Relaxed crystal structures

Cd2ZnS3 (Imm2), relaxed in HSE06:
{"group": "Imm2", "cell": {"a": 4.034, "b": 12.158, "c": 5.751}, "sites": [["Cd", "4d", 0, 0.3366, 0], ["Zn", "2a", 0, 0, 0.0007], ["S", "2b", 0, 0.5, 0.7234], ["S", "4d", 0, 0.1585, 0.7671]]}

Cs2HfS3 (Cmcm), relaxed in HSE06:
{"group": "Cmcm", "cell": {"a": 12.942, "b": 9.189, "c": 6.86}, "sites": [["Cs", "8g", 0.1568, 0.1582, 0.25], ["Hf", "4c", 0, 0.5805, 0.25], ["S", "4c", 0, 0.8356, 0.25], ["S", "8e", 0.3695, 0, 0]]}

TlPt2S3 (P-3m1), relaxed in HSE06:
{"group": "P-3m1", "cell": {"a": 7.108, "c": 6.292}, "sites": [["Tl", "2d", "1/3", "2/3", 0.3737], ["Pt", "1a", 0, 0, 0], ["Pt", "3e", 0.5, 0, 0], ["S", "6i", 0.1696, 0.8304, 0.816]]}

CsPt2S3 (R-3m), relaxed in HSE06:
{"group": "R-3m", "cell": {"a": 7.105, "c": 21.533}, "sites": [["Cs", "6c", 0, 0, 0.194], ["Pt", "3a", 0, 0, 0], ["Pt", "9e", 0.5, 0, 0], ["S", "18h", 0.1632, 0.8368, 0.6131]]}
